Relaxed structures: P3221 SiO2(10-10) on Cmc21 Ge2ON2(110)

1 cell of SiO2(10-10) on 1 of Ge2ON2(110), with [1-210] along [001]; the film is strained by +4.8% and +1.6% in the plane and −1.3% along its normal. The learned potential PET-MAD placed the film on the substrate, for up to three pairs of terminations. DFT then relaxed up to 6 Å on each side of the interface, with the rest of the substrate held and the rest of the film rigid, and the same atoms of each slab alone.

The interface (16 Ge, 16 N, 38 O and 15 Si atoms), relaxed in r2SCAN+rVV10:
85
Lattice="5.1091 0 0 0 5.4668 0 0 0 53.76" pbc="T T F"
N 0.735 2.428 7.23
Ge 2.362 2.766 7.656
O 3.079 4.341 7.666
N 3.353 1.556 8.504
Ge 0.048 1.735 8.735
Ge 2.573 5.447 8.981
N 0.78 0.107 9.237
O 0.376 2.779 10.151
Ge 0.019 4.463 10.488
N 3.333 4.806 10.507
N 0.777 4.809 12.117
Ge 2.571 5.132 12.143
O 3.016 1.32 12.549
N 3.332 4.025 13.387
Ge 0.016 4.192 13.664
Ge 2.571 2.423 13.847
N 0.777 2.591 14.124
O 0.462 5.295 14.963
Ge 0.016 1.484 15.368
N 3.332 1.806 15.394
N 0.777 1.789 17.006
Ge 2.571 2.111 17.032
O 3.016 3.766 17.438
N 3.332 1.004 18.276
Ge 0.016 1.171 18.553
Ge 2.571 4.87 18.736
N 0.777 5.037 19.013
O 0.462 2.275 19.852
Ge 0.016 3.93 20.257
N 3.352 4.339 20.302
N 0.791 4.113 21.899
Ge 2.583 4.349 21.971
O 3.116 0.243 22.934
N 3.39 2.991 22.858
Ge 5.1 3.319 23.344
Ge 2.614 1.675 23.825
N 0.827 1.796 23.951
O 0.079 4.451 24.654
Ge 5.08 0.665 25.121
N 3.52 1.544 25.419
O 0.708 0.326 26.665
O 2.032 3.384 26.686
Si 3.326 2.432 26.921
O 4.598 3.392 27.321
Si 0.847 4.297 27.34
O 3.121 1.319 28.08
O 1.355 4.787 28.808
Si 2.234 0.63 29.255
O 1.28 1.813 29.81
O 3.244 0.049 30.376
O 4.467 3.225 30.949
Si 0.803 2.525 31.183
Si 3.361 4.302 31.452
O 1.905 3.619 31.679
O 0.679 1.328 32.267
O 3.888 4.965 32.829
Si 4.836 0.682 33.401
O 3.889 1.866 33.972
O 0.68 0.034 34.533
O 1.904 3.209 35.123
Si 3.36 2.527 35.349
Si 0.806 4.302 35.617
O 4.46 3.619 35.844
O 3.233 1.328 36.431
O 1.334 4.965 36.993
Si 2.282 0.682 37.565
O 1.335 1.866 38.137
O 3.234 0.034 38.697
O 4.459 3.209 39.287
Si 0.805 2.527 39.513
Si 3.361 4.302 39.781
O 1.905 3.619 40.008
O 0.679 1.328 40.596
O 3.886 4.972 41.158
Si 4.816 0.703 41.724
O 3.868 1.891 42.281
O 0.639 0.101 42.897
O 2 3.37 43.427
Si 3.399 2.591 43.658
Si 0.843 4.362 43.969
O 4.558 3.583 44.171
O 3.123 1.394 44.733
O 1.312 5.083 45.345
Si 1.821 1.106 45.646
O 1.142 2.129 46.526

The strained slab of P3221 SiO2(10-10) alone (30 O and 15 Si atoms), relaxed in r2SCAN+rVV10:
45
Lattice="5.1091 0 0 0 5.4668 0 0 0 33.6" pbc="T T F"
O 0.559 0.192 6.708
O 2.286 3.476 7.13
Si 0.965 4.462 7.565
Si 3.47 2.689 7.772
O 4.907 3.272 7.849
O 3.201 1.376 8.596
O 1.446 4.848 9.12
Si 2.241 0.64 9.71
O 1.299 1.822 10.286
O 3.234 0.052 10.849
O 4.462 3.23 11.413
Si 0.8 2.529 11.65
Si 3.354 4.31 11.924
O 1.898 3.627 12.151
O 0.672 1.336 12.738
O 3.881 4.973 13.3
Si 4.829 0.689 13.872
O 3.882 1.873 14.444
O 0.673 0.041 15.004
O 1.897 3.216 15.594
Si 3.353 2.535 15.82
Si 0.799 4.31 16.089
O 4.452 3.627 16.315
O 3.227 1.336 16.903
O 1.327 4.973 17.465
Si 2.275 0.689 18.037
O 1.328 1.873 18.608
O 3.227 0.041 19.169
O 4.452 3.216 19.759
Si 0.798 2.535 19.985
Si 3.354 4.31 20.253
O 1.898 3.627 20.48
O 0.672 1.336 21.067
O 3.879 4.979 21.629
Si 4.809 0.71 22.195
O 3.861 1.898 22.752
O 0.632 0.108 23.369
O 1.993 3.378 23.898
Si 3.392 2.598 24.13
Si 0.836 4.369 24.44
O 4.551 3.59 24.642
O 3.116 1.401 25.204
O 1.305 5.09 25.817
Si 1.814 1.113 26.118
O 1.135 2.137 26.998

The interface (16 Ge, 16 N, 38 O and 15 Si atoms), relaxed in r2SCAN+rVV10:
85
Lattice="5.1091 0 0 0 5.4668 0 0 0 53.76" pbc="T T F"
N 0.735 2.428 7.307
Ge 2.362 2.766 7.734
O 3.079 4.341 7.744
N 3.353 1.556 8.581
Ge 0.048 1.735 8.812
Ge 2.573 5.447 9.059
N 0.78 0.107 9.315
O 0.376 2.779 10.229
Ge 0.019 4.463 10.566
N 3.333 4.806 10.585
N 0.777 4.809 12.195
Ge 2.571 5.132 12.221
O 3.016 1.32 12.626
N 3.332 4.025 13.465
Ge 0.016 4.192 13.742
Ge 2.571 2.423 13.925
N 0.777 2.591 14.202
O 0.462 5.295 15.04
Ge 0.016 1.484 15.446
N 3.332 1.806 15.472
N 0.777 1.789 17.084
Ge 2.571 2.111 17.11
O 3.016 3.766 17.515
N 3.332 1.004 18.354
Ge 0.016 1.171 18.631
Ge 2.571 4.87 18.814
N 0.777 5.037 19.091
O 0.462 2.275 19.929
Ge 0.016 3.93 20.335
N 3.337 4.27 20.362
N 0.781 4.219 21.972
Ge 2.572 4.53 22.004
O 3.045 0.676 22.513
N 3.341 3.391 23.195
Ge 0.011 3.572 23.501
Ge 2.591 1.835 23.753
N 0.797 1.993 24.002
O 0.332 4.677 24.812
Ge 0.036 0.876 25.245
N 3.402 1.416 25.357
O 1.041 0.884 26.691
Si 2.522 1.542 26.838
O 2.191 3.066 27.33
O 3.501 0.808 27.89
O 0.014 4.252 28.508
Si 1.459 3.533 28.712
Si 3.925 5.221 29.041
O 2.551 4.467 29.457
O 1.227 2.208 29.616
O 4.451 0.518 30.361
Si 0.343 1.682 30.858
O 4.571 2.92 31.422
O 1.344 1.084 31.98
O 2.569 4.26 32.57
Si 4.025 3.578 32.796
Si 1.471 5.353 33.064
O 0.015 4.67 33.291
O 3.898 2.379 33.878
O 1.998 0.549 34.44
Si 2.946 1.733 35.012
O 1.999 2.916 35.584
O 3.899 1.084 36.144
O 0.014 4.26 36.734
Si 1.47 3.578 36.96
Si 4.025 5.353 37.229
O 2.57 4.67 37.455
O 1.343 2.379 38.043
O 4.553 0.549 38.605
Si 0.392 1.733 39.176
O 4.554 2.916 39.748
O 1.344 1.084 40.309
O 2.569 4.26 40.899
Si 4.025 3.578 41.125
Si 1.47 5.358 41.393
O 0.024 4.655 41.638
O 3.899 2.374 42.207
O 1.967 0.594 42.761
Si 2.921 1.762 43.342
O 2.126 2.99 43.988
O 3.898 1.01 44.433
O 0.497 4.606 45.21
Si 4.157 5.167 45.266
Si 1.654 3.41 45.531
O 2.977 4.406 45.953
O 1.229 2.266 46.446

The strained slab of P3221 SiO2(10-10) alone (30 O and 15 Si atoms), relaxed in r2SCAN+rVV10:
45
Lattice="5.1091 0 0 0 5.4668 0 0 0 33.6" pbc="T T F"
O 1.746 0.209 6.831
Si 2.47 1.284 7.606
O 1.988 2.789 7.869
O 3.804 1.019 8.481
O 0.117 4.29 9.052
Si 1.515 3.519 9.237
Si 4.07 5.286 9.554
O 2.671 4.506 9.79
O 1.305 2.311 10.312
O 4.53 0.523 10.935
Si 0.37 1.713 11.486
O 4.55 2.91 12.059
O 1.337 1.083 12.618
O 2.561 4.258 13.208
Si 4.017 3.577 13.434
Si 1.463 5.352 13.702
O 0.007 4.669 13.929
O 3.89 2.378 14.517
O 1.991 0.548 15.079
Si 2.939 1.731 15.65
O 1.992 2.915 16.222
O 3.891 1.083 16.783
O 0.007 4.258 17.373
Si 1.463 3.577 17.599
Si 4.018 5.352 17.867
O 2.562 4.669 18.094
O 1.336 2.378 18.681
O 4.545 0.548 19.243
Si 0.384 1.731 19.815
O 4.546 2.915 20.387
O 1.337 1.083 20.947
O 2.561 4.258 21.537
Si 4.017 3.577 21.763
Si 1.463 5.356 22.032
O 0.017 4.654 22.276
O 3.891 2.373 22.846
O 1.96 0.593 23.399
Si 2.913 1.76 23.98
O 2.119 2.988 24.626
O 3.891 1.008 25.072
O 0.489 4.605 25.849
Si 4.15 5.165 25.904
Si 1.646 3.409 26.169
O 2.97 4.405 26.592
O 1.221 2.265 27.085
